Relaxed surfaces of BaAuC6 (Immm)

Miller indices refer to the conventional cell with roughly a = 4.9 Å, b = 8.6 Å, c = 47.4 Å. A slab's termination, or an adsorbate's site, needn't be the most stable one. Unless it was free, the lattice is the bulk crystal's, which may come from another functional.

A (125) slab (32 Au, 32 Ba and 192 C atoms), relaxed in r2SCAN+rVV10 with the first 97 atoms held:
256
Lattice="13.0642 0 0 2.8062 24.6806 0 0 0 27.8854" pbc="T T F"
C 9.791 5.587 11.825
C 3.265 5.697 11.873
C 5.131 10.832 11.938
C 11.664 11.027 12.005
Au 6.525 0.679 12.122
C 1.869 5.561 12.113
C 8.392 5.564 12.103
C 13.536 16.16 12.075
C 6.995 16.276 12.107
Ba 9.329 2.639 12.235
C 3.733 10.812 12.217
C 10.264 10.916 12.252
C 12.135 16.084 12.337
Au 14.001 20.994 12.326
Ba 11.197 8.082 12.411
C 5.594 16.209 12.369
Ba 3.735 23.093 12.481
Au 3.728 0.512 12.637
C 12.135 5.298 12.593
C 5.594 5.422 12.626
Ba 6.532 13.424 12.552
C 7.465 10.59 12.71
C 13.996 10.694 12.745
Ba 8.4 18.867 12.727
C 2.795 15.945 12.849
Au 11.203 20.827 12.84
C 10.734 5.23 12.855
C 4.193 5.346 12.887
C 9.336 15.942 12.859
C 6.065 10.479 12.957
C 12.597 10.674 13.024
C 14.464 15.809 13.089
C 7.938 15.919 13.137
C 7.924 5.058 13.351
C 1.4 5.169 13.398
C 3.264 10.303 13.464
C 9.796 10.498 13.533
C 6.523 4.949 13.599
C 11.665 15.63 13.605
C 5.126 15.747 13.635
Au 11.195 0.158 13.658
C 13.064 5.067 13.65
C 1.864 10.238 13.727
Ba 0.929 2.152 13.777
C 8.397 10.341 13.764
C 3.728 15.592 13.867
C 10.269 15.589 13.877
Au 5.596 20.477 13.851
Ba 8.4 22.564 14.008
C 3.724 4.859 14.139
C 10.266 4.856 14.149
Ba 13.064 18.296 14.239
Au 11.203 24.652 14.165
C 5.596 10.107 14.252
C 12.13 10.21 14.289
C 8.867 4.701 14.381
C 2.329 4.818 14.412
C 13.993 15.381 14.366
C 7.47 15.499 14.418
Au 2.798 20.29 14.358
C 4.198 9.95 14.484
C 10.729 10.145 14.552
C 12.593 15.278 14.618
C 6.07 15.39 14.665
C 6.055 4.529 14.879
C 12.594 4.639 14.927
C 1.396 9.774 14.992
C 7.929 9.969 15.059
C 9.8 15.102 15.129
C 4.657 4.506 15.157
C 11.198 4.503 15.167
C 3.259 15.218 15.161
Au 5.596 24.301 15.176
Ba 5.594 1.581 15.289
C 13.062 9.754 15.271
C 6.528 9.858 15.306
C 8.4 15.025 15.391
C 1.859 15.15 15.423
Au 10.266 19.936 15.38
Ba 7.461 7.023 15.465
Ba 13.064 22.035 15.535
C 8.399 4.239 15.647
Ba 2.797 12.366 15.606
C 1.858 4.364 15.68
Au 2.798 24.135 15.691
C 3.73 9.532 15.764
C 10.261 9.636 15.799
Ba 4.664 17.808 15.781
C 6.999 4.172 15.909
C 13.522 4.288 15.941
C 5.601 14.883 15.913
C 12.124 14.887 15.903
Au 7.468 19.769 15.894
C 2.329 9.421 16.011
C 8.862 9.616 16.078
C 10.729 14.75 16.143
C 4.203 14.861 16.191
Ba 1.425 9.301 7.412
Ba 10.103 14.531 7.698
Ba 5.978 19.31 7.792
Au 2.634 1.913 8.204
C 11.122 7.235 8.231
C 12.97 11.798 8.164
C 8.373 16.809 8.167
Au 8.705 21.079 8.314
Ba 15.825 24.439 8.323
C 4.578 7.343 8.412
C 6.448 12.361 8.359
C 9.918 7.08 8.501
C 3.333 7.299 8.509
C 5.253 12.084 8.516
C 11.759 12.115 8.461
C 7.088 16.99 8.456
C 14.849 17.863 8.571
C 13.606 17.671 8.702
C 2.34 11.508 8.76
C 7.065 7.018 8.864
C 13.564 7.049 8.864
C 8.898 12.402 9.033
C 10.749 17.096 8.955
C 12.204 6.847 9.09
C 5.714 6.954 9.134
C 14.047 11.621 9.099
C 4.25 17.528 9.074
Ba 11.674 19.697 9.116
Au 10.316 1.626 9.166
Ba 13.14 3.845 9.177
C 7.543 12.115 9.227
C 9.37 16.928 9.212
C 2.878 17.371 9.325
Au 4.575 22.001 9.413
Ba 7.439 23.909 9.524
C 9.296 6.527 9.625
C 4.625 11.55 9.648
Au 7.563 1.458 9.665
C 2.772 6.665 9.667
C 11.187 11.837 9.735
C 6.547 16.929 9.767
C 13.039 17.03 9.836
Au 14.774 21.814 9.788
C 7.907 6.496 9.86
C 1.379 6.554 9.874
C 3.224 11.39 9.852
C 9.777 11.869 10.002
C 11.637 16.839 10.025
C 5.123 16.982 10.046
C 11.669 6.18 10.298
C 5.142 6.377 10.385
C 7.012 11.434 10.42
C 13.532 11.415 10.441
C 10.266 6.035 10.544
C 8.869 16.632 10.535
C 3.74 6.244 10.627
C 5.601 11.244 10.645
C 2.339 16.766 10.558
Au 1.843 1.181 10.738
Ba 4.714 3.21 10.65
C 12.132 11.425 10.716
C 7.466 16.582 10.801
C 14.002 16.661 10.819
Au 9.334 21.541 10.956
C 0.932 5.974 11.112
C 7.452 5.971 11.103
Ba 12.143 23.554 11.057
Au 12.167 1.151 11.209
C 2.788 11.117 11.185
C 9.327 11.281 11.23
C 12.608 5.799 11.333
C 11.196 16.425 11.324
C 4.664 16.504 11.313
Ba 3.627 19.397 11.273
Au 6.525 21.225 11.272
C 6.066 5.924 11.37
C 7.937 11.075 11.443
C 1.398 11.088 11.46
C 9.805 16.338 11.574
C 3.265 16.387 11.573
C 4.19 4.114 16.444
C 10.731 4.062 16.442
C 6.056 9.376 16.574
C 12.595 9.368 16.558
C 7.926 14.516 16.644
C 2.799 4.024 16.692
C 9.33 3.955 16.704
C 14.45 14.686 16.699
Au 10.223 23.9 16.721
Ba 10.318 1.037 16.772
C 4.666 9.171 16.788
C 11.205 9.339 16.834
Au 14.87 19.338 16.824
C 6.54 14.474 16.913
C 13.06 14.514 16.921
Ba 4.544 21.523 16.985
Au 7.363 23.351 17.006
C 13.061 3.775 17.194
C 6.532 3.883 17.222
Au 12.142 19.184 17.243
C 1.861 9.035 17.304
Ba 9.228 17.25 17.305
C 8.393 9.211 17.373
C 10.254 14.205 17.389
C 11.661 3.675 17.451
C 5.128 3.833 17.486
C 3.727 14.431 17.478
C 6.982 9.021 17.598
C 13.526 9.051 17.58
C 8.85 14.064 17.628
C 2.322 14.318 17.735
C 8.874 3.511 17.984
C 2.361 3.612 17.993
C 4.217 8.594 18.021
Au 14.909 23.277 18.14
C 0.962 3.389 18.171
C 10.769 9.081 18.17
C 12.614 13.946 18.166
C 6.085 13.955 18.159
C 7.45 3.571 18.267
C 2.806 8.632 18.289
C 9.368 8.917 18.375
C 11.219 13.798 18.355
C 4.695 13.944 18.402
Au 6.5 19.021 18.362
Ba 9.421 21.174 18.515
Au 12.174 23.252 18.648
C 11.124 3.101 18.697
Au 3.769 18.627 18.688
Ba 2.494 0.775 18.84
C 4.631 3.566 18.815
C 6.45 8.351 18.798
Ba 13.918 16.789 18.849
C 13.011 8.864 18.926
C 8.278 13.487 18.878
C 9.752 2.996 18.967
C 5.095 8.069 18.994
C 1.787 13.687 18.961
C 3.25 3.396 19.072
C 6.927 13.429 19.151
C 13.49 13.483 19.188
Au 8.678 24.377 19.165
C 0.397 2.724 19.296
C 11.654 8.981 19.264
C 12.213 2.606 19.453
C 8.739 8.392 19.51
C 10.66 13.159 19.509
C 4.073 13.428 19.541
C 6.918 3.527 19.582
C 2.233 8.372 19.565
C 9.414 13.103 19.6
C 7.545 8.114 19.668
Au 11.04 18.357 19.665
C 2.868 13.303 19.822
C 5.623 3.707 19.86
C 1.025 8.696 19.863
Ba 3.889 5.952 20.347
Ba 8.209 1.381 20.523
Ba 12.581 11.194 20.61

A (211) slab (40 Au, 40 Ba and 240 C atoms), relaxed in r2SCAN+rVV10 with the first 131 atoms held:
320
Lattice="17.7961 0 0 4.7918 23.3505 0 0 0 29.3355" pbc="T T F"
Ba 9.584 0.121 12.25
C 17.104 6.674 12.315
C 8.208 6.766 12.31
C 15.743 11.775 12.45
C 10.608 16.785 12.395
C 19.505 16.785 12.391
Ba 14.375 19.563 12.449
Au 17.108 2.162 12.544
C 6.847 11.727 12.452
C 10.611 11.919 12.639
C 19.51 11.919 12.64
C 6.839 6.786 12.705
C 15.74 6.823 12.703
Ba 5.477 14.37 12.713
Au 21.9 21.47 12.75
C 9.245 16.805 12.789
C 18.142 16.805 12.785
Au 6.844 2.193 12.938
C 1.721 6.726 12.902
C 10.619 6.726 12.901
C 9.241 11.939 13.035
C 18.139 11.939 13.036
C 13 16.866 12.984
C 4.1 16.958 12.98
Au 11.636 21.479 13.144
Ba 14.375 4.133 13.234
C 4.108 11.767 13.242
C 13.007 11.815 13.239
C 9.234 6.746 13.301
C 18.132 6.746 13.302
Ba 14.375 0.181 13.435
C 20.531 16.849 13.38
C 11.631 16.886 13.379
C 4.116 6.826 13.491
C 13.011 6.863 13.49
C 2.739 11.897 13.631
C 11.639 11.945 13.628
C 6.513 16.966 13.569
C 15.41 16.966 13.568
Ba 19.167 19.579 13.636
Au 4.111 2.233 13.726
C 6.505 11.773 13.836
C 15.403 11.773 13.835
C 2.746 6.846 13.886
C 11.646 6.755 13.89
Au 8.903 21.519 13.933
C 5.128 16.986 13.969
C 14.025 16.986 13.968
Au 11.643 2.242 14.121
C 6.501 6.907 14.082
C 15.4 6.907 14.086
Ba 10.269 9.342 14.157
C 5.135 11.793 14.231
C 14.033 11.793 14.23
C 8.907 16.926 14.165
C 17.803 16.889 14.168
Au 16.435 21.55 14.326
Ba 1.371 4.149 14.421
C 17.799 11.937 14.421
C 8.899 11.985 14.419
C 5.138 6.927 14.475
C 14.037 6.927 14.479
Ba 1.371 0.241 14.62
C 7.538 16.946 14.56
C 16.438 17.038 14.555
C 8.892 6.795 14.685
C 17.792 6.887 14.68
C 16.431 11.847 14.821
C 7.531 11.896 14.819
C 11.293 16.906 14.761
C 20.192 16.906 14.765
Ba 6.163 19.683 14.819
Au 8.895 2.283 14.914
C 11.297 12.039 15.01
C 20.195 12.039 15.009
C 7.527 6.943 15.072
C 16.423 6.907 15.075
Ba 15.061 14.491 15.083
Au 13.687 21.591 15.119
C 9.93 16.926 15.154
C 18.829 16.926 15.158
Au 16.427 2.313 15.307
C 2.406 6.847 15.271
C 11.305 6.847 15.272
C 13.684 17.078 15.35
C 9.927 12.06 15.405
C 18.825 12.059 15.404
C 4.788 16.987 15.354
Au 21.219 21.6 15.514
Ba 6.163 4.254 15.604
C 4.795 11.936 15.609
C 13.691 11.888 15.612
C 9.92 6.867 15.672
C 18.817 6.867 15.671
C 21.214 17.007 15.749
Ba 6.163 0.301 15.805
C 12.319 16.97 15.75
C 13.699 6.947 15.861
C 4.799 6.983 15.86
C 7.198 17.086 15.938
C 16.096 17.086 15.939
C 12.323 12.017 16.001
C 3.426 12.066 15.998
Ba 10.955 19.7 16.006
Au 13.694 2.353 16.096
C 7.191 11.894 16.204
C 16.089 11.894 16.205
C 3.434 6.875 16.26
C 12.33 6.967 16.256
C 5.813 17.107 16.338
C 14.711 17.107 16.339
Au 18.486 21.64 16.303
Au 3.431 2.363 16.49
C 7.188 7.028 16.456
C 16.085 7.027 16.451
Ba 2.057 9.463 16.527
C 9.59 17.01 16.537
C 18.491 17.047 16.535
C 5.82 11.914 16.6
C 14.719 11.914 16.601
Au 8.222 21.671 16.696
Ba 10.955 4.27 16.791
C 5.825 7.048 16.849
C 14.722 7.047 16.845
C 9.587 12.057 16.79
C 18.483 12.106 16.789
C 17.122 17.067 16.93
C 8.226 17.158 16.925
Ba 10.955 0.362 16.99
C 9.579 7.007 17.05
C 18.475 6.916 17.055
Ba 11.211 9.219 6.985
C 9.241 10.983 8.083
Ba 15.805 13.79 8.112
C 9.2 7.23 8.286
C 8.08 11.164 8.497
C 11.698 11.342 8.509
C 8.051 6.958 8.678
Ba 20.211 18.615 8.746
C 11.685 7.37 8.776
C 10.386 11.323 8.935
C 2.671 6.377 8.961
Ba 17.334 9.133 8.997
C 13.989 15.994 9.041
C 14.067 11.826 9.07
Au 2.607 1.572 9.198
C 1.445 6.49 9.21
C 10.373 7.166 9.154
C 5.192 6.503 9.292
C 14.088 7.215 9.329
Ba 9.755 19.448 9.291
Au 7.627 21.989 9.304
C 16.49 16.18 9.441
C 12.832 16.286 9.394
Ba 17.579 4.109 9.523
C 12.715 11.638 9.468
C 7.541 17.514 9.603
C 3.865 6.55 9.697
C 12.719 7.183 9.738
C 7.452 11.457 9.718
C 16.445 11.651 9.679
C 16.429 6.606 9.91
C 15.176 16.246 9.858
C 6.332 17.377 9.943
C 7.517 6.782 9.962
C 18.832 16.817 9.999
C 9.969 16.937 9.988
C 6.124 11.554 10.087
C 15.072 11.759 10.082
Ba 22.542 23.223 10.187
Au 7.541 1.862 10.268
C 6.149 6.673 10.318
C 15.062 6.858 10.29
C 18.8 11.213 10.331
C 9.94 11.596 10.293
Ba 4.825 3.898 10.421
C 17.49 16.559 10.395
C 8.645 17.035 10.407
C 9.949 6.925 10.533
Au 12.267 21.416 10.459
C 18.794 6.584 10.564
C 21.205 17.131 10.601
Au 15.052 1.992 10.663
C 8.567 11.631 10.676
C 17.464 11.589 10.682
C 12.297 16.585 10.655
C 17.407 6.625 10.917
C 8.571 6.818 10.922
C 3.41 11.371 10.936
C 12.34 11.713 10.865
Au 19.817 21.301 10.855
C 10.933 16.755 11.002
C 19.838 16.896 10.995
C 3.43 6.656 11.116
C 12.342 6.93 11.112
C 14.736 16.571 11.222
C 5.799 17.184 11.217
Ba 4.821 0.016 11.321
C 19.833 11.52 11.262
C 10.968 11.75 11.261
Au 12.383 2.055 11.443
C 2.061 6.632 11.521
C 10.977 6.852 11.512
C 5.824 11.635 11.454
C 14.718 11.746 11.477
C 13.357 16.671 11.607
C 4.406 17.072 11.567
Au 17.158 21.414 11.648
C 5.819 6.737 11.713
C 14.719 6.856 11.704
Au 2.028 2.203 11.846
C 4.426 11.621 11.848
C 17.125 16.718 11.786
C 8.225 16.918 11.799
Ba 9.618 4.02 11.901
C 13.354 11.756 11.86
C 8.216 11.786 12.049
Au 6.857 21.477 12.025
C 4.453 6.738 12.105
C 13.36 6.883 12.105
C 17.115 11.797 12.066
C 15.76 16.747 12.19
C 6.856 17.046 12.186
C 11.971 17.054 17.132
C 20.882 17.091 17.133
Au 0.704 2.495 17.199
C 17.112 12.016 17.193
C 8.219 12.07 17.164
Ba 15.801 19.857 17.271
C 8.215 6.958 17.436
C 11.968 12.074 17.378
C 3.111 12.243 17.392
Au 5.5 21.605 17.407
C 17.106 7.029 17.451
C 10.61 17.104 17.532
C 19.521 17.096 17.52
Au 8.187 2.532 17.595
C 11.97 7.103 17.642
C 3.131 6.805 17.667
C 14.357 17.123 17.725
C 5.474 17.218 17.713
C 10.602 12.127 17.778
C 19.507 12.175 17.792
Au 12.996 21.612 17.824
Ba 15.732 0.43 17.922
C 1.739 6.868 18.034
C 10.593 7.079 18.047
C 14.358 12.005 17.98
C 5.496 12.382 17.953
C 4.107 17.195 18.122
C 12.996 17.213 18.108
C 5.489 6.692 18.23
C 14.396 7.125 18.237
C 4.13 12.534 18.294
C 16.763 17.133 18.322
C 7.916 17.281 18.317
Au 5.503 2.472 18.369
C 12.988 12.023 18.358
C 7.884 12.464 18.506
Ba 15.697 4.331 18.578
C 4.118 6.545 18.623
C 13.029 7.166 18.588
C 16.76 11.997 18.584
Au 10.305 21.733 18.565
C 15.384 17.18 18.724
C 6.529 17.295 18.675
Au 12.932 2.266 18.791
C 7.864 6.733 18.808
C 6.53 12.804 18.84
C 16.687 7.002 18.869
C 19.204 17.213 18.911
C 10.264 17.463 18.9
Ba 20.489 19.993 18.876
C 15.38 11.985 18.977
Au 17.74 22.062 18.986
Ba 2.8 0.454 19.083
C 6.514 6.43 19.16
C 19.217 12.088 19.169
C 10.235 12.22 19.173
C 15.357 7.049 19.269
C 17.831 17.255 19.265
C 8.892 17.51 19.301
C 19.059 6.766 19.356
Au 10.249 2.497 19.514
C 10.167 7.011 19.457
C 17.895 11.977 19.538
C 8.897 12.608 19.505
C 3.695 17.349 19.527
C 12.636 17.564 19.456
Ba 2.83 4.408 19.58
C 17.83 6.627 19.641
C 12.596 11.897 19.737
Au 15.055 21.885 19.74
C 8.87 6.714 19.833
C 11.286 17.816 19.815
Au 17.808 2.009 19.886
C 12.524 7.232 19.902
C 20.157 17.393 19.929
Ba 7.687 19.855 19.895
C 6.086 17.478 20.017
Au 4.812 22.354 20.028
Ba 7.639 0.521 20.11
C 11.235 11.948 20.149
C 14.952 17.483 20.12
C 11.335 7.223 20.29
Ba 16.643 14.615 20.255
Ba 7.564 14.81 20.343
C 4.855 17.644 20.294
C 14.917 11.836 20.383
C 13.65 17.754 20.463
C 17.341 17.46 20.579
Ba 7.502 4.594 20.716
C 13.595 11.693 20.756
C 17.301 11.85 20.849
C 16.146 17.511 20.931
Au 4.928 2.024 21.106
Ba 12.236 19.887 21.122
C 16.107 11.787 21.182
Au 9.703 22.424 21.242
Ba 11.833 9.965 21.714
